Relaxed surfaces of Li3MgBa2Sb4 (P-4m2)

Miller indices refer to the conventional cell with roughly a = 4.8 Å, c = 12.5 Å. A slab's termination, or an adsorbate's site, needn't be the most stable one. Unless it was free, the lattice is the bulk crystal's, which may come from another functional.

A (103) slab (8 Ba, 12 Li, 4 Mg and 16 Sb atoms), relaxed in r2SCAN+rVV10 with the first 20 atoms held:
40
Lattice="4.7631 0 0 0 18.7492 0 0 0 26.5932" pbc="T T F"
Li 2.382 5.745 10.984
Li 0 15.119 10.984
Sb 0 12.285 11.326
Sb 2.382 2.97 11.396
Ba 2.382 9.427 11.64
Ba 0 0.247 11.869
Sb 0 6.704 12.113
Sb 2.382 16.138 12.183
Li 0 3.93 12.526
Mg 2.382 13.304 12.526
Li 2.382 2.115 14.068
Li 0 11.489 14.068
Sb 0 8.655 14.41
Sb 2.382 18.089 14.48
Ba 2.382 5.797 14.724
Ba 0 15.366 14.953
Sb 0 3.074 15.197
Sb 2.382 12.508 15.267
Li 0 0.3 15.609
Mg 2.382 9.674 15.609
Li 2.382 9.283 8.142
Li 0 -0.001 8.213
Sb 0 15.955 8.313
Sb 2.382 6.598 8.453
Ba 2.382 13.34 8.59
Ba 0 4.035 8.742
Sb 0 10.612 8.996
Sb 2.382 1.216 9.108
Li 0 7.661 9.348
Mg 2.382 17.025 9.399
Li 0 7.912 17.179
Li 2.382 17.141 17.232
Sb 0 4.83 17.566
Sb 2.382 14.215 17.588
Ba 2.382 1.934 17.882
Ba 0 11.563 17.972
Sb 0 18.195 18.154
Mg 2.382 6.225 18.297
Sb 2.382 8.962 18.332
Li 0 15.526 18.457

A (112) slab (8 Ba, 12 Li, 4 Mg and 16 Sb atoms), relaxed in r2SCAN+rVV10:
40
Lattice="6.736 0 0 0 13.8826 0 0 0 26.1417" pbc="T T F"
Sb 5.062 5.92 7.827
Sb 5.058 12.783 7.882
Li 3.601 3.626 8.62
Li 6.474 3.623 8.619
Ba 1.651 0.243 8.849
Ba 1.716 6.812 8.758
Li 6.64 10.704 8.789
Mg 3.561 10.696 8.893
Sb 5.113 8.363 9.297
Sb 5.016 1.322 9.358
Sb 1.667 3.778 10.429
Sb 1.662 11.108 10.888
Li 3.336 1.927 11.504
Li 6.725 1.927 11.503
Ba 5.05 5.447 11.525
Li 3.382 8.911 11.644
Mg 6.732 8.896 11.659
Ba 5.034 12.602 11.928
Sb 1.692 6.77 12.324
Sb 1.663 13.723 12.438
Sb 5.031 2.603 13.703
Sb 5.06 9.556 13.817
Ba 1.666 3.723 14.214
Li 0.014 7.415 14.497
Mg 3.364 7.43 14.482
Li 3.357 0.516 14.639
Li 6.704 0.516 14.637
Ba 1.682 10.879 14.616
Sb 5.03 5.218 15.253
Sb 5.035 12.547 15.712
Sb 1.648 1.122 16.784
Sb 1.745 7.963 16.845
Mg 0.193 5.63 17.249
Ba 5.019 2.2 17.293
Li 3.272 5.622 17.353
Ba 5.084 9.514 17.383
Li 0.233 12.7 17.522
Li 3.106 12.703 17.522
Sb 1.69 3.543 18.26
Sb 1.694 10.406 18.315

A (114) slab (10 Ba, 15 Li, 5 Mg and 20 Sb atoms, net moment 0.7 μB), relaxed in r2SCAN+rVV10:
50
Lattice="6.736 0 0 0 18.1342 0 0 0 26.8491" pbc="T T F"
Ba 5.023 0.866 8.098
Sb 1.666 1.764 8.775
Sb 5.098 10.905 8.868
Sb 5.036 15.618 8.928
Sb 1.685 6.538 8.966
Li 0.256 4.135 9.106
Li 3.091 4.134 9.109
Li 6.603 13.202 9.085
Mg 3.646 13.164 9.218
Ba 5.042 7.435 9.787
Ba 1.655 16.556 10.14
Sb 5.044 3.841 11.034
Li 0.083 1.664 11.11
Li 3.258 1.659 11.111
Li 3.387 10.636 11.093
Mg 6.733 10.653 11.081
Sb 1.676 8.306 11.211
Sb 1.676 13.034 11.242
Sb 5.022 17.452 11.196
Ba 1.681 4.819 12.221
Ba 5.057 13.939 12.489
Sb 1.676 1.308 13.423
Sb 5.065 5.78 13.358
Mg 3.442 8.126 13.425
Li 6.679 8.126 13.425
Sb 1.676 14.943 13.426
Li 3.362 17.193 13.425
Li 6.707 17.193 13.425
Sb 5.065 10.472 13.491
Ba 5.057 2.313 14.36
Ba 1.681 11.433 14.628
Sb 1.676 3.217 15.607
Sb 1.676 7.945 15.638
Li 0.083 14.588 15.739
Li 3.258 14.593 15.738
Sb 5.022 16.934 15.653
Li 3.387 5.615 15.756
Mg 6.733 5.599 15.768
Sb 5.044 12.411 15.815
Ba 1.655 17.83 16.709
Ba 5.042 8.816 17.063
Mg 3.646 3.088 17.631
Li 0.256 12.117 17.743
Li 3.091 12.118 17.74
Li 6.603 3.049 17.764
Sb 5.036 0.634 17.922
Sb 1.685 9.713 17.883
Sb 5.098 5.346 17.981
Sb 1.666 14.487 18.074
Ba 5.023 15.385 18.752

A (110) slab (8 Ba, 12 Li, 4 Mg and 16 Sb atoms), relaxed in r2SCAN+rVV10:
40
Lattice="6.736 0 0 0 12.1389 0 0 0 29.272" pbc="T T F"
Sb 1.681 1.552 7.876
Sb 1.632 4.399 7.855
Ba 5.005 3.13 8.137
Li 0.174 6.036 9.54
Li 3.161 6.038 9.525
Li 3.26 0.042 9.6
Mg 0.185 0.104 9.695
Sb 5.024 1.319 11.226
Ba 1.696 3.201 11.243
Sb 5.039 5.009 11.151
Sb 1.724 10.459 11.236
Sb 1.686 7.63 11.274
Ba 5.075 8.901 11.459
Li 0 6.166 12.941
Li 3.363 6.175 12.945
Li 6.728 12.019 12.935
Mg 3.385 12.012 12.953
Ba 5.058 3.225 14.412
Sb 1.695 1.586 14.536
Sb 1.685 4.573 14.56
Sb 5.053 7.566 14.712
Sb 5.063 10.553 14.736
Ba 1.69 8.914 14.86
Mg 0.017 0.127 16.319
Li 3.36 0.12 16.337
Li 3.368 5.973 16.331
Li 6.731 5.964 16.327
Ba 1.707 3.238 17.813
Sb 5.092 1.679 18.036
Sb 5.054 4.509 17.998
Ba 5.064 8.937 18.029
Sb 1.656 10.82 18.046
Sb 1.671 7.13 18.121
Mg 3.553 12.035 19.577
Li 3.542 6.103 19.732
Li 6.529 6.1 19.747
Li 6.628 12.097 19.672
Ba 1.637 9.009 21.135
Sb 5 7.74 21.417
Sb 5.049 10.587 21.396

A (113) slab (8 Ba, 12 Li, 4 Mg and 16 Sb atoms, net moment 1.7 μB), relaxed in r2SCAN+rVV10 with the first 15 atoms held:
40
Lattice="6.736 0 0 3.368 15.7938 0 0 0 25.6983" pbc="T T F"
Li 3.368 2.51 11.04
Li 6.736 2.51 11.04
Sb 5.052 0.294 11.386
Ba 1.684 5.804 11.59
Sb 5.052 11.617 12.047
Mg 3.368 9.33 12.334
Li 6.736 9.33 12.334
Sb 5.052 7.043 12.621
Ba 8.42 12.855 13.077
Sb 1.684 2.572 13.282
Li 3.368 0.356 13.628
Li 6.736 0.356 13.628
Sb 5.052 13.933 13.974
Ba 5.052 3.65 14.179
Sb 8.42 9.462 14.635
Ba 5.036 1.372 8.117
Sb 1.717 7.059 8.125
Li 3.108 4.658 8.637
Li 7.011 4.662 8.627
Sb 1.679 2.293 8.713
Ba 5.096 7.888 9.097
Sb 8.388 13.897 9.421
Mg 6.785 11.535 9.796
Li 3.321 11.59 9.801
Sb 8.463 9.221 10.003
Sb 5.059 4.642 10.54
Ba 5.032 14.98 10.468
Li 3.42 7.189 15.008
Mg 6.686 7.163 15.021
Sb 1.671 4.799 15.164
Ba 5.034 10.465 15.839
Sb 5.024 0.406 15.916
Li 3.204 13.857 16.069
Li 6.875 13.851 16.074
Sb 8.414 11.603 16.527
Ba 1.65 1.558 16.736
Mg 3.654 4.936 17.196
Li 6.594 4.915 17.334
Sb 5.099 7.227 17.285
Sb 5.035 2.561 17.816

A (115) slab (12 Ba, 18 Li, 6 Mg and 24 Sb atoms), relaxed in r2SCAN+rVV10 with the first 22 atoms held:
60
Lattice="6.736 0 0 3.368 20.759 0 0 0 27.2198" pbc="T T F"
Sb 5.052 3.05 11.442
Ba 8.42 15.791 11.839
Sb 1.684 7.544 11.917
Li 3.368 9.83 12.209
Mg 6.736 9.83 12.209
Sb 8.42 12.117 12.502
Ba 1.684 3.87 12.58
Sb 5.052 16.611 12.977
Li 3.368 18.844 13.194
Li 6.736 18.844 13.194
Sb 1.684 0.317 13.411
Ba 5.052 13.059 13.808
Sb 5.052 4.812 13.886
Mg 3.368 7.098 14.179
Li 6.736 7.098 14.179
Ba 5.052 1.138 14.549
Sb 5.052 9.385 14.471
Sb 8.42 13.879 14.946
Li 3.368 16.112 15.163
Li 6.736 16.112 15.163
Sb 8.42 18.344 15.381
Ba 1.684 10.327 15.778
Sb 8.51 13.051 8.014
Ba 5.027 0.429 8.078
Li 3.249 15.327 8.432
Mg 7.015 15.255 8.543
Sb 8.404 17.761 8.525
Ba 1.691 9.602 8.789
Sb 1.669 1.309 8.868
Li 3.127 3.59 9.436
Li 6.965 3.594 9.433
Sb 1.685 6.044 9.444
Sb 5.068 10.171 9.935
Ba 5.03 18.549 9.852
Mg 3.453 12.567 10.208
Li 6.729 12.566 10.206
Sb 5.048 14.991 10.551
Ba 5.055 6.687 10.699
Sb 8.401 19.346 10.983
Li 3.269 0.891 11.178
Li 6.818 0.888 11.181
Sb 1.685 1.974 15.776
Li 3.389 4.314 16.229
Mg 6.729 4.284 16.25
Sb 1.667 6.616 16.352
Ba 5.04 19.08 16.583
Sb 5.057 10.98 16.865
Li 3.537 13.386 17.117
Li 6.558 13.39 17.11
Sb 5.045 15.743 17.291
Mg 3.648 1.571 17.811
Sb 8.418 19.87 17.838
Li 6.605 1.534 17.927
Ba 5.039 7.356 17.883
Sb 5.087 3.789 18.402
Ba 8.407 16.196 18.488
Sb 1.684 8.123 18.762
Li 3.144 10.569 18.868
Li 6.955 10.56 18.877
Sb 8.411 12.805 18.987

A (111) slab (8 Ba, 12 Li, 4 Mg and 16 Sb atoms, net moment 0.1 μB), relaxed in r2SCAN+rVV10 with the first 15 atoms held:
40
Lattice="6.736 0 0 3.368 12.5975 0 0 0 28.3854" pbc="T T F"
Ba 5.052 7.277 11.917
Sb 8.42 8.83 12.347
Li 3.368 4.048 12.768
Li 6.736 4.048 12.768
Sb 5.052 11.863 13.189
Ba 5.052 0.818 13.62
Sb 1.684 2.169 13.995
Mg 3.368 9.896 14.391
Li 6.736 9.896 14.391
Sb 5.052 5.025 14.787
Ba 8.42 6.377 15.162
Sb 5.052 7.929 15.593
Li 3.368 3.147 16.013
Li 6.736 3.147 16.013
Sb 8.42 10.963 16.434
Li 6.837 11.363 7.908
Mg 3.071 11.148 7.962
Sb 5.067 6.967 8.184
Ba 8.424 7.93 8.855
Sb 5.1 9.658 9.168
Li 3.616 4.956 9.528
Li 6.478 4.952 9.531
Sb 5.011 0.234 9.676
Ba 1.65 1.794 10.523
Sb 5.033 2.969 10.782
Li 3.284 10.821 11.156
Mg 6.869 10.824 11.156
Sb 1.679 5.505 11.266
Ba 5.068 12.361 16.803
Sb 5.07 1.254 17.289
Li 3.34 8.935 17.657
Mg 6.78 8.931 17.653
Sb 1.662 4.151 18.048
Ba 4.999 5.691 18.404
Sb 8.381 6.907 18.903
Li 6.937 2.045 19.175
Li 3.196 2.063 19.152
Sb 5.087 9.968 19.663
Ba 8.483 11.383 20.067
Sb 1.738 0.12 20.407

A (111) slab (12 Ba, 18 Li, 6 Mg and 24 Sb atoms, net moment 0.6 μB), relaxed in r2SCAN+rVV10 with the first 15 atoms held:
60
Lattice="6.736 0 0 3.368 12.5975 0 0 0 34.8762" pbc="T T F"
Ba 8.42 6.377 15.162
Sb 5.052 7.929 15.593
Li 3.368 3.147 16.013
Li 6.736 3.147 16.013
Sb 8.42 10.963 16.434
Ba 5.052 12.515 16.865
Sb 5.052 1.269 17.24
Li 3.368 8.996 17.636
Mg 6.736 8.996 17.636
Sb 1.684 4.125 18.032
Ba 5.052 5.476 18.407
Sb 8.42 7.029 18.838
Li 3.368 2.247 19.259
Li 6.736 2.247 19.259
Sb 5.052 10.062 19.68
Mg 3.087 11.065 7.939
Li 6.835 11.276 7.886
Sb 5.069 6.904 8.229
Ba 8.429 7.87 8.952
Sb 5.103 9.596 9.199
Sb 5.022 0.179 9.61
Li 3.616 4.902 9.58
Li 6.477 4.898 9.58
Ba 1.651 1.775 10.489
Sb 5.032 2.876 10.79
Li 3.284 10.807 11.134
Mg 6.896 10.804 11.127
Sb 1.676 5.434 11.321
Ba 5.056 7.211 11.959
Sb 8.439 8.9 12.45
Li 3.368 3.91 12.77
Li 6.72 3.908 12.764
Sb 5.064 11.918 13.129
Ba 5.055 0.704 13.61
Sb 1.682 2.072 14.039
Mg 3.387 9.937 14.383
Li 6.742 9.937 14.378
Sb 5.052 4.989 14.759
Ba 8.426 11.616 20.163
Sb 1.693 0.365 20.502
Mg 3.366 8.078 20.857
Li 6.748 8.072 20.866
Sb 5.046 3.225 21.322
Ba 1.679 4.593 21.694
Sb 5.042 6.096 22.038
Li 3.335 1.363 22.582
Li 6.773 1.369 22.57
Sb 8.444 9.136 22.891
Ba 5.078 10.582 23.301
Sb 8.443 12.119 23.815
Li 3.345 7.124 24.116
Mg 6.785 7.129 24.095
Sb 1.663 2.368 24.613
Ba 5.003 3.871 24.919
Sb 1.641 5.131 25.398
Li 0.197 0.256 25.707
Li 3.212 0.276 25.688
Sb 5.097 8.158 26.113
Ba 8.492 9.581 26.515
Sb 5.115 10.897 26.9

A (213) slab (12 Ba, 18 Li, 6 Mg and 24 Sb atoms, net moment 1.4 μB), relaxed in r2SCAN+rVV10 with the first 23 atoms held:
60
Lattice="10.6505 0 0 -2.1301 13.7182 0 0 0 27.0663" pbc="T T F"
Ba 5.325 12.884 11.478
Sb -1.065 8.028 11.627
Sb 0 1.088 11.67
Li 8.52 2.977 11.879
Li 7.455 9.836 11.879
Mg 1.065 3.473 12.821
Li 0 10.332 12.821
Sb 9.585 5.362 13.03
Sb 8.52 12.14 13.073
Ba 2.13 7.284 13.223
Ba 3.195 0.158 13.363
Sb 5.325 9.021 13.512
Sb 6.39 2.08 13.555
Li 4.26 3.969 13.764
Li 3.195 10.828 13.764
Mg 7.455 4.465 14.706
Li 6.39 11.324 14.706
Sb 5.325 6.354 14.915
Sb 4.26 13.132 14.958
Ba 8.52 8.276 15.107
Ba 9.585 1.151 15.248
Sb 2.13 3.072 15.44
Sb 1.065 10.013 15.397
Sb 6.554 12.733 7.839
Li 4.869 8.34 8.142
Li 6.465 0.752 8.201
Mg 9.283 1.341 9.233
Sb 7.531 3.489 9.212
Li 8.445 8.565 9.258
Sb 6.43 10.259 9.291
Sb 4.221 0.049 9.739
Ba -0.03 5.185 9.695
Ba -1.089 12.052 9.685
Sb 3.123 6.955 9.753
Li 2.226 1.865 10.152
Li 1.161 8.84 10.159
Mg 5.433 2.427 10.804
Li 4.228 9.413 10.895
Sb 3.192 4.361 11.042
Sb 2.109 11.256 11.138
Ba 6.315 6.205 11.4
Li 0.028 4.869 15.666
Li -0.942 11.812 15.797
Mg 3.101 5.448 16.446
Li 2.105 12.232 16.365
Ba 4.155 9.25 17.159
Ba 5.402 1.813 17.254
Sb 7.437 10.903 17.337
Sb 8.48 4.068 17.371
Li 6.489 6.089 17.468
Li 5.295 12.801 17.708
Sb 0.456 13.672 17.972
Mg -0.99 6.488 18.319
Sb 1.748 6.723 18.437
Sb 7.548 8.339 18.638
Li 8.47 13.165 18.581
Sb 8.654 1.506 18.657
Ba 0.097 10.121 18.725
Ba 1.058 3.122 18.781
Sb 2.804 12.334 18.991
